Relaxed surfaces of Fe5B3 (I4/mcm)

Miller indices refer to the conventional cell with roughly a = 5.4 Å, c = 9.9 Å. A slab's termination, or an adsorbate's site, needn't be the most stable one. Unless it was free, the lattice is the bulk crystal's, which may come from another functional.

A (001) slab (36 B and 60 Fe atoms, net moment 137.9 μB), relaxed in r2SCAN:
96
Lattice="7.604 0 0 0 7.604 0 0 0 29.0221" pbc="T T F"
B 0 0 7.498
B 3.802 0 7.498
Fe 1.901 0.502 8.107
Fe 4.329 1.852 8.118
Fe 7.077 1.852 8.118
Fe 1.901 3.219 8.108
Fe 5.703 4.385 8.108
Fe 0.527 5.752 8.118
Fe 3.275 5.752 8.118
Fe 5.703 7.102 8.107
B 5.703 1.021 9.495
B 1.017 1.901 9.491
B 2.785 1.901 9.491
B 5.703 2.796 9.464
Fe 0 3.802 9.521
Fe 3.802 3.802 9.521
B 1.901 4.808 9.464
B 4.819 5.703 9.491
B 6.587 5.703 9.491
B 1.901 6.583 9.495
Fe 0 0 9.649
Fe 3.802 0 9.649
Fe 1.901 0.623 11.013
Fe 4.421 1.927 10.999
Fe 6.985 1.927 10.999
Fe 1.901 3.191 10.993
Fe 5.703 4.413 10.993
Fe 0.619 5.677 10.999
Fe 3.183 5.677 10.999
Fe 5.703 6.981 11.013
B 0 0 12.016
B 3.802 0 12.016
B 0 3.802 12.024
B 3.802 3.802 12.024
Fe 5.703 0.609 13.046
Fe 0.602 1.906 13.049
Fe 3.2 1.906 13.049
Fe 4.404 5.698 13.049
Fe 7.002 5.698 13.049
Fe 1.901 6.995 13.046
Fe 5.703 3.202 13.053
Fe 1.901 4.402 13.053
Fe 0 0 14.503
Fe 3.802 0 14.503
B 1.901 1.006 14.507
B 4.807 1.901 14.511
B 6.599 1.901 14.511
B 1.901 2.796 14.515
Fe 0 3.802 14.519
Fe 3.802 3.802 14.519
B 5.703 4.808 14.515
B 1.005 5.703 14.511
B 2.797 5.703 14.511
B 5.703 6.598 14.507
Fe 5.703 0.6 15.969
Fe 0.602 1.896 15.973
Fe 3.2 1.896 15.973
Fe 5.703 3.193 15.977
Fe 1.901 4.411 15.977
Fe 4.404 5.708 15.973
Fe 7.002 5.708 15.973
Fe 1.901 7.004 15.969
B 0 0 16.998
B 3.802 0 16.998
B 0 3.802 17.006
B 3.802 3.802 17.006
Fe 1.901 0.611 18.029
Fe 4.421 1.875 18.023
Fe 6.985 1.875 18.023
Fe 1.901 3.179 18.009
Fe 5.703 4.425 18.009
Fe 0.619 5.729 18.023
Fe 3.183 5.729 18.023
Fe 5.703 6.993 18.029
Fe 0 3.802 19.374
Fe 3.802 3.802 19.374
Fe 0 0 19.501
Fe 3.802 0 19.501
B 1.017 1.901 19.531
B 2.785 1.901 19.531
B 5.703 2.781 19.527
B 1.901 4.823 19.527
B 4.819 5.703 19.531
B 6.587 5.703 19.531
B 5.703 1.006 19.558
B 1.901 6.598 19.558
Fe 1.901 0.583 20.914
Fe 4.329 1.95 20.904
Fe 7.077 1.95 20.904
Fe 1.901 3.3 20.915
Fe 5.703 4.304 20.915
Fe 0.527 5.654 20.904
Fe 3.275 5.654 20.904
Fe 5.703 7.021 20.914
B 0 3.802 21.524
B 3.802 3.802 21.524

A (001) slab (18 B and 30 Fe atoms, net moment 68.6 μB), relaxed in r2SCAN with the first 16 atoms held:
48
Lattice="5.3768 0 0 0 5.3768 0 0 0 27.9964" pbc="T T F"
B 0 0 12.031
B 2.688 2.688 12.031
Fe 1.772 0.917 13.056
Fe 4.46 1.772 13.056
Fe 0.917 3.605 13.056
Fe 3.605 4.46 13.056
Fe 0 0 14.511
B 3.324 0.635 14.511
B 0.635 2.053 14.511
Fe 2.688 2.688 14.511
B 4.742 3.324 14.511
B 2.053 4.742 14.511
Fe 1.772 0.917 15.966
Fe 4.46 1.772 15.966
Fe 0.917 3.605 15.966
Fe 3.605 4.46 15.966
B 0 0 7.52
B 2.688 2.688 7.52
Fe 3.671 0.982 8.102
Fe 0.982 1.706 8.102
Fe 4.394 3.671 8.102
Fe 1.706 4.394 8.102
B 2.064 0.625 9.495
B 4.752 2.064 9.495
B 0.625 3.313 9.495
B 3.313 4.752 9.495
Fe 0 0 9.627
Fe 2.688 2.688 9.627
Fe 3.595 0.907 11.014
Fe 0.907 1.782 11.014
Fe 4.47 3.595 11.014
Fe 1.782 4.47 11.014
B 0 0 16.997
B 2.688 2.688 16.997
Fe 3.597 0.908 18.012
Fe 0.908 1.78 18.012
Fe 4.468 3.597 18.012
Fe 1.78 4.468 18.012
Fe 0 0 19.464
B 2.056 0.632 19.517
B 4.745 2.056 19.517
Fe 2.688 2.688 19.464
B 0.632 3.321 19.517
B 3.321 4.745 19.517
Fe 3.634 0.946 20.889
Fe 0.946 1.743 20.889
Fe 4.431 3.634 20.889
Fe 1.743 4.431 20.889

A (213) slab (36 B and 60 Fe atoms, net moment 140.3 μB), relaxed in r2SCAN with the first 35 atoms held:
96
Lattice="6.2501 0 0 2.3128 11.7984 0 0 0 25.3228" pbc="T T F"
Fe 3.939 10.282 10.436
B 1.969 6.965 10.473
Fe 3.937 2.904 10.96
B 8.219 10.641 11.446
Fe 6.248 7.324 11.484
B 4.547 8.621 11.649
Fe 1.626 3.329 11.718
B 5.094 11.61 11.702
Fe 4.724 0.717 11.793
Fe 5.46 4.638 11.837
Fe 3.937 6.579 11.932
Fe 2.415 8.521 12.027
Fe 0.838 0.643 12.071
Fe 6.248 9.83 12.147
B 2.781 1.548 12.162
B 3.327 4.538 12.215
B 5.906 2.518 12.418
Fe 1.626 5.835 12.381
Fe 3.937 10.255 12.905
Fe 3.935 2.876 13.428
B 5.906 6.193 13.391
B 2.235 4.173 13.594
B 2.781 7.163 13.647
Fe 4.724 8.068 13.738
Fe 7.876 10.68 13.662
Fe 3.147 0.191 13.782
Fe 1.625 2.132 13.877
Fe 6.352 4.073 13.972
Fe 7.088 7.994 14.016
Fe 3.935 5.382 14.092
B 2.781 8.899 14.107
B 1.014 0.091 14.16
Fe 5.564 1.388 14.325
B 5.906 9.869 14.363
Fe 1.625 5.807 14.849
Fe 2.429 11.783 7.143
Fe 2.288 4.519 7.747
B 6.831 5.704 7.759
B 4.265 7.808 7.823
B 7.398 8.724 7.837
Fe 3.852 0.356 7.904
Fe 1.553 1.779 7.999
Fe 6.255 3.702 8.001
B 7.351 10.414 7.972
B 5.588 1.659 8.123
Fe 4.615 5.686 8.105
Fe 3.055 9.512 8.062
Fe 2.278 6.989 8.206
Fe 5.458 9.573 8.269
B 4.227 11.362 8.403
Fe 3.898 2.942 8.543
Fe 6.18 7.365 8.82
B 1.958 3.3 9.525
Fe 2.32 11.779 9.512
B 4.558 1.289 9.651
B 5.07 4.285 9.696
Fe 3.906 7.762 9.841
Fe 7.014 5.201 9.866
Fe 7.733 9.063 9.911
Fe 6.289 11.022 10.008
Fe 2.406 1.16 10.085
Fe 3.133 5.107 10.129
Fe 6.235 2.488 10.165
B 5.086 6.012 10.198
B 5.637 8.964 10.27
B 3.599 1.741 15.327
Fe 3.96 10.206 15.357
B 8.493 11.54 15.529
B 6.726 2.698 15.612
Fe 5.57 6.236 15.633
Fe 2.428 3.604 15.682
Fe 3.171 7.538 15.728
Fe 7.834 9.48 15.798
Fe 4.8 3.515 15.934
Fe 6.38 11.436 15.905
Fe 1.651 0.951 15.967
B 6.742 4.428 16.112
B 7.243 7.437 16.134
B 3.615 5.411 16.293
Fe 5.562 8.751 16.594
Fe 5.614 1.355 16.984
Fe 1.678 5.78 17.256
B 3.54 9.168 17.253
Fe 2.405 10.958 17.513
Fe 3.275 1.703 17.617
B 6.242 7.019 17.593
Fe 0.948 3.023 17.704
B 6.769 10.101 17.709
Fe 5.546 5.029 17.787
Fe 4.052 7 17.82
Fe 4.805 10.965 17.756
Fe 1.675 8.36 17.898
B 1.282 0.89 17.988
B 4.98 3.02 18.045
B 6.726 11.764 17.983
Fe 3.272 4.189 18.055

A (102) slab (36 B and 60 Fe atoms, net moment 141.8 μB), relaxed in r2SCAN:
96
Lattice="5.3768 0 0 0 14.6313 0 0 0 24.1503" pbc="T T F"
B 1.955 3.79 7.087
B 3.422 11.106 7.087
Fe 1.719 1.6 7.173
Fe 3.658 8.915 7.173
Fe 0.975 5.657 7.414
Fe 4.401 12.972 7.414
B 3.33 2.905 7.553
Fe 5.36 3.412 7.555
B 2.047 10.22 7.553
Fe 0.017 10.727 7.555
Fe 4.334 1.08 7.682
B 2.678 7.049 7.692
Fe 1.043 8.396 7.682
B 2.699 14.364 7.692
Fe 3.477 5.016 7.972
Fe 1.9 12.331 7.972
Fe 4.483 7.015 8.846
Fe 0.894 14.331 8.846
B 0.556 1.838 8.869
B 4.82 9.154 8.869
Fe 1.747 3.661 9.225
Fe 3.63 10.977 9.225
Fe 2.663 1.387 9.343
B 5.312 5.009 9.28
Fe 2.714 8.702 9.343
B 0.065 12.324 9.28
Fe 1.739 6.383 9.502
Fe 3.638 13.699 9.502
B 4.729 0.905 9.77
Fe 4.424 3.041 9.78
B 0.648 8.221 9.77
Fe 0.953 10.357 9.78
Fe 3.59 5.061 10.714
B 3.326 7.186 10.726
Fe 1.787 12.377 10.714
B 2.051 14.501 10.726
Fe 0.899 1.699 11.026
Fe 4.478 9.015 11.026
B 2.677 3.066 11.166
Fe 5.363 6.729 11.174
B 2.7 10.382 11.166
Fe 0.014 14.045 11.174
Fe 0.899 4.434 11.294
Fe 4.478 11.75 11.294
Fe 3.606 1.073 11.61
B 2.043 6.262 11.596
Fe 1.771 8.388 11.61
B 3.334 13.577 11.596
Fe 4.46 3.091 12.54
Fe 0.917 10.407 12.54
B 4.732 5.218 12.555
B 0.645 12.533 12.555
Fe 3.587 7.045 12.857
Fe 1.79 14.361 12.857
B 0.011 1.097 12.984
Fe 2.675 4.75 12.976
B 5.366 8.413 12.984
Fe 2.702 12.066 12.976
Fe 1.79 2.464 13.124
Fe 3.587 9.78 13.124
B 0.637 4.294 13.424
Fe 0.902 6.418 13.436
B 4.739 11.609 13.424
Fe 4.475 13.734 13.436
Fe 3.642 1.122 14.37
B 3.336 3.258 14.38
Fe 1.735 8.438 14.37
B 2.041 10.574 14.38
Fe 4.427 5.096 14.648
Fe 0.95 12.411 14.648
Fe 0.025 2.777 14.808
Fe 5.352 10.093 14.808
Fe 0.941 0.502 14.925
B 2.623 6.471 14.87
Fe 4.435 7.818 14.925
B 2.753 13.786 14.87
B 2.132 2.325 15.281
Fe 1.795 4.464 15.304
B 3.245 9.641 15.281
Fe 3.582 11.78 15.304
Fe 0.789 6.464 16.179
Fe 4.588 13.779 16.179
Fe 3.731 3.084 16.468
B 5.366 4.431 16.458
Fe 1.646 10.399 16.468
B 0.011 11.746 16.458
Fe 2.705 0.752 16.595
B 4.735 1.259 16.597
Fe 2.671 8.068 16.595
B 0.642 8.575 16.597
Fe 3.664 5.823 16.736
Fe 1.713 13.138 16.736
Fe 0.969 2.564 16.977
Fe 4.407 9.88 16.977
B 0.734 0.373 17.064
B 4.643 7.689 17.064

A (112) slab (24 B and 40 Fe atoms, net moment 93 μB), relaxed in r2SCAN with the first 22 atoms held:
64
Lattice="6.2501 0 0 0 7.604 0 0 0 25.6415" pbc="T T F"
B 4.547 1.901 10.944
Fe 6.248 0.605 11.116
Fe 6.248 3.197 11.116
Fe 2.415 1.901 11.335
Fe 3.937 0 11.74
Fe 3.937 3.802 11.74
Fe 5.46 5.703 12.145
Fe 1.626 4.407 12.364
Fe 1.626 6.999 12.364
B 3.327 5.703 12.536
Fe 4.724 1.901 13.105
B 5.906 0 13.249
B 2.781 1.003 13.249
B 2.781 2.799 13.249
B 5.906 3.802 13.249
Fe 0.838 1.901 13.393
B 2.235 5.703 13.962
Fe 3.935 4.407 14.134
Fe 3.935 6.999 14.134
Fe 0.102 5.703 14.353
Fe 1.625 0 14.758
Fe 1.625 3.802 14.758
B 1.13 1.06 7.229
B 1.13 2.742 7.229
Fe 3.036 1.901 7.262
B 4.256 0.155 7.448
B 4.256 3.647 7.448
Fe 5.43 1.901 7.487
B 0.664 5.703 7.945
Fe 2.288 4.358 8
Fe 2.288 7.048 8
Fe 4.578 5.703 8.203
Fe 6.193 3.863 8.535
Fe 6.193 7.543 8.535
Fe 1.461 1.901 9.184
Fe 3.909 0.592 9.423
Fe 3.909 3.21 9.423
B 5.625 1.901 9.533
Fe 0.772 5.703 10.065
B 1.953 3.814 10.235
B 5.092 4.808 10.188
B 5.092 6.598 10.188
B 1.953 7.592 10.235
Fe 3.14 5.703 10.353
Fe 3.152 1.901 15.162
Fe 5.573 0.619 15.415
Fe 5.573 3.183 15.415
B 1.015 1.901 15.606
Fe 2.429 5.703 16.116
B 3.61 0.013 16.27
B 3.61 3.789 16.27
B 0.497 4.796 16.306
B 0.497 6.61 16.306
Fe 4.812 5.703 16.36
Fe 1.667 0.584 17.096
Fe 1.667 3.218 17.096
B 6.235 1.901 17.193
Fe 4.012 1.901 17.398
Fe 5.561 3.816 17.803
Fe 5.561 7.59 17.803
Fe 0.942 5.703 18.204
Fe 3.294 4.506 18.292
Fe 3.294 6.9 18.292
B 5.034 5.703 18.587

A (101) slab (36 B and 60 Fe atoms, net moment 139.4 μB), relaxed in r2SCAN:
96
Lattice="5.3768 0 0 0 11.2847 0 0 0 28.3217" pbc="T T F"
Fe 3.798 0.79 7.444
B 0.11 2.08 7.451
Fe 0.848 6.366 7.543
B 2.028 4.647 7.729
B 4.741 10.233 7.698
Fe 5.364 4.139 8.023
Fe 0.872 0.352 8.168
Fe 2.742 10.026 8.233
Fe 3.56 6.044 8.254
B 0.732 9.525 8.414
Fe 1.782 2.602 8.452
Fe 4.493 8.247 8.476
B 3.323 4.011 8.668
Fe 1.773 7.833 9.125
Fe 4.391 2.213 9.188
B 2.655 0.838 9.381
B 5.345 6.579 9.49
Fe 1.718 5.174 9.772
Fe 4.475 10.824 9.778
B 0.614 3.366 10.031
B 3.317 9 10.013
Fe 4.462 4.782 10.459
Fe 1.777 10.424 10.481
Fe 2.68 3.114 10.641
Fe 0.019 8.724 10.618
Fe 0.91 1.349 10.741
Fe 3.599 6.992 10.761
B 4.737 2.778 11.182
B 2.06 8.41 11.16
Fe 3.592 0.946 11.48
Fe 0.911 6.594 11.492
B 2.688 5.246 11.793
B 0.001 10.895 11.804
Fe 0.898 3.922 12.115
Fe 3.601 9.56 12.1
B 2.046 2.101 12.422
B 4.739 7.745 12.424
Fe 3.598 3.515 12.876
Fe 0.918 9.155 12.866
Fe 5.369 1.796 12.98
Fe 2.685 7.446 12.984
Fe 1.764 0.081 13.09
Fe 4.456 5.723 13.09
B 3.315 1.494 13.537
B 0.632 7.138 13.536
Fe 1.77 5.315 13.846
Fe 4.453 10.956 13.84
B 5.375 3.982 14.169
B 2.686 9.621 14.153
Fe 1.765 2.647 14.482
Fe 4.459 8.288 14.476
B 0.626 0.824 14.785
B 3.32 6.464 14.786
Fe 4.452 2.237 15.232
Fe 1.768 7.879 15.232
Fe 2.68 0.523 15.342
Fe 5.373 6.157 15.338
Fe 0.91 10.088 15.446
Fe 3.606 4.447 15.456
B 4.734 0.217 15.899
B 2.05 5.858 15.898
Fe 0.913 4.043 16.222
Fe 3.586 9.68 16.207
B 2.69 2.708 16.517
B 5.376 8.357 16.529
Fe 0.904 1.372 16.842
Fe 3.599 7.009 16.83
B 2.049 10.825 17.14
B 4.748 5.192 17.162
Fe 3.598 0.969 17.581
Fe 0.911 6.61 17.561
Fe 2.707 4.879 17.703
Fe 5.368 10.489 17.681
Fe 4.465 3.179 17.841
Fe 1.773 8.821 17.863
B 0.629 4.603 18.308
B 3.302 10.237 18.29
Fe 1.787 2.779 18.544
Fe 4.406 8.428 18.55
B 2.656 7.024 18.832
B 5.343 1.481 18.941
Fe 1.702 0.105 19.134
Fe 4.461 5.769 19.197
B 0.634 9.592 19.654
Fe 1.805 5.356 19.845
B 3.42 4.077 19.908
Fe 4.47 11.001 19.87
Fe 0.053 3.577 20.089
Fe 0.872 7.559 20.068
Fe 3.56 1.966 20.154
Fe 2.676 9.463 20.299
B 2.052 3.37 20.624
B 4.716 8.956 20.593
Fe 3.536 7.237 20.778
B 2.798 0.238 20.87
Fe 1.109 1.528 20.878

A (103) slab (24 B and 40 Fe atoms, net moment 93.4 μB), relaxed in r2SCAN with the first 23 atoms held:
64
Lattice="5.3768 0 0 -2.6884 9.4687 0 0 0 25.5171" pbc="T T F"
B 0.635 2.367 10.979
Fe 3.605 5.179 10.957
Fe 0.917 8.544 11.295
Fe 0.917 4.451 11.405
B 0 6.497 11.35
B 3.324 1.159 11.722
Fe -1.772 7.815 11.744
Fe 0 0.618 12.054
B 2.053 0.077 12.387
Fe 4.46 2.889 12.365
Fe 1.772 6.254 12.704
Fe 1.772 2.161 12.813
B 2.688 4.207 12.759
B 2.053 8.338 13.13
Fe -0.917 5.525 13.152
Fe 0 7.797 13.463
Fe 3.605 0.599 13.774
B -2.053 7.256 13.795
Fe 0.917 3.964 14.112
B 0 1.917 14.167
Fe -1.772 9.34 14.222
B 0.635 6.048 14.538
Fe 3.605 3.235 14.56
Fe -0.959 5.893 7.203
B -0.005 4.123 7.497
B -0.72 8.034 7.5
Fe 1.689 5.278 7.569
B 0.658 7.073 7.78
Fe 2.682 7.578 7.903
Fe 0.976 0.327 8.162
Fe 3.667 3.607 8.521
Fe 0.8 9.055 8.589
B 2.691 1.646 8.729
Fe 1.021 2.967 8.863
B 3.28 5.733 8.867
Fe 0.007 5.26 9.308
B 2.077 4.638 9.557
Fe -0.922 7.487 9.568
Fe 4.474 1.345 9.865
B 2.633 8.787 9.884
Fe 1.782 6.75 10.014
B -0.604 3.424 10.27
Fe 1.741 0.625 10.355
Fe 2.697 2.901 10.658
Fe 2.704 5.51 14.85
Fe 1.746 7.803 15.153
B -0.595 4.983 15.261
Fe 1.759 1.674 15.522
B -0.052 9.107 15.622
Fe -0.895 7.067 15.667
Fe 4.449 0.954 15.947
B 2.054 3.773 15.966
Fe -0.006 3.201 16.302
Fe 1.037 5.491 16.579
B 3.289 2.701 16.653
B 2.693 6.782 16.795
Fe -1.89 8.827 16.907
Fe 3.607 4.822 16.972
Fe 0.972 8.096 17.331
Fe 2.68 0.841 17.617
B 0.64 1.351 17.651
Fe 1.711 3.118 17.948
B 4.657 0.37 18.01
Fe 4.415 2.454 18.37

A (114) slab (30 B and 50 Fe atoms, net moment 117.3 μB), relaxed in r2SCAN with the first 28 atoms held:
80
Lattice="7.604 0 0 3.802 9.079 0 0 0 24.376" pbc="T T F"
Fe 3.197 2.387 10.366
Fe 8.209 2.387 10.366
Fe 5.703 5.606 10.715
B 9.505 8.239 10.734
Fe 5.703 1.301 11.074
B 4.805 7.487 11.225
B 6.601 7.487 11.225
Fe 9.505 4.593 11.376
Fe 1.901 0.288 11.735
B 9.505 6.735 11.715
Fe 4.407 3.508 12.084
Fe 6.999 3.508 12.084
B 3.802 1.355 12.263
B 7.604 1.355 12.263
Fe 3.802 5.895 12.263
Fe 7.604 5.895 12.263
Fe 8.209 8.282 12.443
Fe 10.801 8.282 12.443
Fe 1.901 2.422 12.792
B 5.703 5.055 12.811
Fe 5.703 7.196 13.151
B 2.799 4.303 13.302
B 8.607 4.303 13.302
Fe 5.703 1.409 13.453
B 5.703 3.55 13.793
Fe 9.505 6.183 13.812
Fe 0.605 0.324 14.161
Fe 3.197 0.324 14.161
Fe 5.703 1.946 7.227
B 2.742 4.852 7.181
B 8.664 4.852 7.181
B 5.703 4.072 7.62
Fe 9.505 6.604 7.795
Fe 0.501 0.745 8.02
Fe 3.301 0.745 8.02
Fe 3.775 3.271 7.98
Fe 7.631 3.271 7.98
Fe 4.368 5.61 8.226
Fe 7.037 5.61 8.226
B 3.706 7.777 8.303
B 7.7 7.777 8.303
B 1.901 2.27 8.543
Fe 9.505 8.826 8.699
B 4.793 1.625 9.116
B 6.613 1.625 9.116
Fe 1.901 4.404 9.061
Fe 5.703 7.732 9.123
B 1.901 0.828 9.588
Fe 5.703 3.478 9.679
Fe 3.207 6.664 10.043
Fe 8.198 6.664 10.043
B 3.81 4.527 10.194
B 7.596 4.527 10.194
Fe 3.806 9.077 10.213
Fe 7.6 9.077 10.213
Fe 3.796 2.714 14.319
Fe 7.609 2.714 14.319
B 3.812 7.26 14.35
B 7.594 7.26 14.35
Fe 4.401 5.126 14.473
Fe 7.005 5.126 14.473
Fe 9.505 8.322 14.837
B 1.901 1.863 14.972
B 4.8 1.117 15.404
B 6.606 1.117 15.404
Fe 1.901 4.041 15.391
Fe 5.703 7.309 15.521
Fe 5.703 3.013 15.862
B 1.901 0.388 16.088
B 3.886 4.039 16.228
B 7.52 4.039 16.228
Fe 3.161 6.169 16.2
Fe 8.245 6.169 16.2
Fe 3.796 8.533 16.422
Fe 7.61 8.533 16.422
Fe 3.302 1.962 16.529
Fe 8.104 1.962 16.529
Fe 5.703 5.26 16.729
B 9.505 7.706 16.957
Fe 5.703 0.738 17.28

A (110) slab (18 B and 30 Fe atoms, net moment 71.1 μB), relaxed in r2SCAN with the first 19 atoms held:
48
Lattice="6.2501 0 0 -1.6245 6.0353 0 0 0 25.1479" pbc="T T F"
B 3.469 4.526 10.474
Fe 2.311 0.624 10.872
Fe 0.002 2.394 10.872
Fe 0 0 11.477
B 4.281 1.509 11.477
Fe 2.313 3.018 11.477
B 0.344 4.526 11.477
Fe 4.624 3.642 12.082
Fe 2.315 5.411 12.082
B 1.156 1.509 12.48
Fe 5.463 1.365 13.378
Fe 3.099 1.653 13.378
Fe 0.79 3.422 13.378
B 2.923 3.814 13.378
B 4.016 5.239 13.378
Fe -0.102 5.63 13.378
B 1.156 1.509 14.276
Fe 4.624 3.642 14.674
Fe 2.315 5.411 14.674
Fe 4.602 3.658 7.164
Fe 2.336 5.395 7.164
Fe 0.057 0.074 7.566
Fe 2.256 2.944 7.566
B 4.281 1.509 7.713
B 0.344 4.526 7.713
Fe 2.377 0.573 8.371
Fe -0.064 2.444 8.371
B 3.469 4.526 8.632
B 0.615 0.802 9.547
B 1.698 2.216 9.547
Fe 4.753 0.405 9.575
Fe 3.81 2.613 9.575
Fe 1.533 4.358 9.575
Fe -0.844 4.695 9.575
Fe 0.024 0.031 15.251
B 4.281 1.509 15.298
Fe 2.289 2.986 15.251
B 0.344 4.526 15.298
Fe 2.372 0.578 16.073
Fe -0.059 2.44 16.073
B 3.469 4.526 16.186
Fe 4.831 0.382 17.126
Fe 3.732 2.636 17.126
Fe 1.575 4.289 17.126
Fe -0.887 4.764 17.126
B 0.632 0.825 17.223
B 1.681 2.193 17.223
B 3.469 4.526 17.927

A (105) slab (36 B and 60 Fe atoms, net moment 139.1 μB), relaxed in r2SCAN with the first 41 atoms held:
96
Lattice="5.3768 0 0 -2.6884 14.3282 0 0 0 26.8221" pbc="T T F"
Fe -0.917 8.031 11.089
B -0.635 12.123 11.13
B 0 4.294 11.375
B 2.053 10.793 11.621
Fe 4.46 0.557 11.661
Fe 0.917 6.311 11.724
Fe 0 10.197 11.841
Fe 3.605 5.509 12.02
Fe -0.917 14.082 11.957
B 3.324 9.601 12.06
B 2.688 1.772 12.306
B 0.635 8.27 12.551
Fe 0.917 12.363 12.592
Fe 1.772 3.789 12.655
Fe 2.688 7.675 12.771
Fe -1.772 11.56 12.888
Fe 4.46 2.987 12.951
B -0.635 7.079 12.991
B 2.688 13.578 13.237
B 2.053 5.748 13.482
Fe 1.772 9.841 13.523
Fe 0.917 1.267 13.585
Fe 0 5.152 13.702
Fe -0.917 9.038 13.819
Fe 3.605 0.464 13.882
B 3.324 4.557 13.922
B 0 11.055 14.167
B 0.635 3.226 14.413
Fe 0.917 7.318 14.453
Fe -0.917 13.073 14.516
Fe 2.688 2.63 14.633
Fe 3.605 6.516 14.749
Fe 1.772 12.27 14.812
B 4.742 2.035 14.853
B 2.688 8.533 15.098
B 2.053 0.704 15.344
Fe 1.772 4.796 15.384
Fe -1.772 10.551 15.447
Fe 0 0.108 15.564
Fe 4.46 3.994 15.68
Fe 0.917 9.748 15.743
Fe 4.402 4.621 7.164
Fe 1.714 3.891 7.424
B -0.722 6.596 7.905
Fe 3.63 2.131 8.061
B 0.642 5.579 8.054
Fe 2.678 6.053 8.208
Fe 0.947 1.356 8.334
B 3.276 4.069 8.82
Fe 3.653 8.17 8.912
Fe 1.74 13.882 8.975
Fe -0.01 3.504 9.056
Fe 0.804 7.367 9.188
B 2.046 2.851 9.254
Fe -0.964 13.1 9.279
B 4.741 1.516 9.713
B 0.002 9.344 9.697
Fe -0.923 5.632 9.828
Fe 0.923 11.263 9.901
Fe 2.683 0.92 9.975
Fe 1.761 4.825 10.103
B 0.622 0.31 10.153
Fe -1.678 10.562 10.171
B 2.637 6.838 10.405
B 0.633 13.275 10.627
Fe 3.595 3.1 10.735
Fe 1.793 8.833 10.761
Fe 2.682 12.715 10.913
Fe 0.903 2.283 11.031
B 0.623 13.883 15.834
B -0.055 5.985 16.078
B -2.072 12.519 16.336
Fe 1.011 2.232 16.382
Fe -0.908 8.011 16.357
Fe -0.004 11.891 16.418
Fe 3.657 1.55 16.607
Fe 1.766 7.198 16.646
B 2.693 3.49 16.769
B 2.065 11.342 16.761
B -0.621 9.987 17.215
Fe 3.491 5.472 17.301
Fe 2.691 9.326 17.339
Fe -0.972 14.024 17.271
B 0.006 0.829 17.512
Fe 1.7 13.339 17.533
Fe 0.971 4.66 17.579
B 0.584 8.773 17.676
Fe -1.706 11.467 18.189
Fe -0.008 6.782 18.265
Fe 0.975 10.78 18.422
B -0.003 12.59 18.406
B 3.343 7.254 18.486
B 1.969 6.253 18.567
Fe -1.004 8.974 19.052
Fe 1.718 8.29 19.278
B 2.663 10.08 19.334

A (111) slab (36 B and 60 Fe atoms, net moment 141.6 μB), relaxed in r2SCAN with the first 39 atoms held:
96
Lattice="7.604 0 0 -3.802 10.6249 0 0 0 24.9396" pbc="T T F"
Fe 4.407 0.678 10.451
Fe 6.999 0.678 10.451
Fe -1.901 8.123 10.62
B 0 6.948 10.818
B 3.802 6.948 10.818
B 1.901 9.623 10.769
B 1.901 4.273 10.867
Fe -1.901 5.774 11.016
Fe 0.605 2.594 11.185
Fe 3.197 2.594 11.185
Fe 1.901 0.214 11.661
B -1.003 3.952 11.706
B 4.805 3.952 11.706
Fe 1.901 7.69 11.75
Fe 0 9.264 11.706
Fe 3.802 9.264 11.706
Fe 0.605 5.31 12.226
Fe 3.197 5.31 12.226
Fe 5.703 2.13 12.395
B 1.901 3.631 12.544
B 0 0.956 12.593
B 3.802 0.956 12.593
B -1.901 8.906 12.642
Fe 1.901 10.406 12.791
Fe -0.605 7.226 12.96
Fe 4.407 7.226 12.96
Fe 5.703 4.847 13.436
Fe 1.901 1.697 13.525
Fe 0 3.272 13.481
Fe 3.802 3.272 13.481
B 1.003 8.584 13.481
B 2.799 8.584 13.481
Fe -3.197 9.943 14.001
Fe -0.605 9.943 14.001
Fe 1.901 6.762 14.17
B -1.901 8.263 14.319
B 5.703 2.913 14.417
B 0 5.588 14.368
B 3.802 5.588 14.368
Fe 1.901 9.541 7.198
B -1.901 5.379 7.358
B 0.133 8.452 7.472
B 3.669 8.452 7.472
Fe 1.901 7.204 7.63
Fe -0.561 3.907 7.784
Fe 4.363 3.907 7.784
B 1.049 5.258 8.022
B 2.753 5.258 8.022
Fe 0.1 0.013 8.093
Fe 3.702 0.013 8.093
Fe 5.703 1.555 8.168
Fe -1.901 8.779 8.197
Fe -0.549 6.606 8.347
Fe 4.351 6.606 8.347
Fe 1.901 3.514 8.853
B 0.071 2.243 8.956
B 3.731 2.243 8.956
B 5.703 5.009 9.059
B 1.901 10.292 9.075
Fe 1.901 1.161 9.365
Fe 0.584 8.584 9.483
Fe 3.218 8.584 9.483
Fe 0.009 4.679 9.936
Fe 3.793 4.679 9.936
Fe 1.901 6.217 9.865
B -2.785 9.928 9.89
B -1.017 9.928 9.89
Fe 5.703 3.015 9.997
Fe 1.901 4.421 14.571
Fe 4.406 1.244 14.764
Fe 7 1.244 14.764
Fe -0.026 7.883 15.225
Fe 3.828 7.883 15.225
Fe 1.901 9.519 15.162
B 1.005 2.611 15.323
B 2.797 2.611 15.323
Fe -1.901 6.206 15.454
Fe -0.583 3.942 15.733
Fe 4.385 3.942 15.733
Fe 1.901 0.749 15.844
B 1.901 7.598 16.097
B -0.065 10.254 16.221
B 3.867 10.254 16.221
B 5.703 2.341 16.285
Fe -1.901 9.016 16.334
Fe 0.599 5.951 16.53
Fe 3.203 5.951 16.53
Fe 1.901 3.753 16.945
Fe 5.703 0.298 16.962
Fe 0.04 1.798 17.035
Fe 3.762 1.798 17.035
B -1.047 7.248 17.077
B 4.849 7.248 17.077
Fe 0.552 8.557 17.401
Fe 3.25 8.557 17.401
B 1.901 7.057 17.749
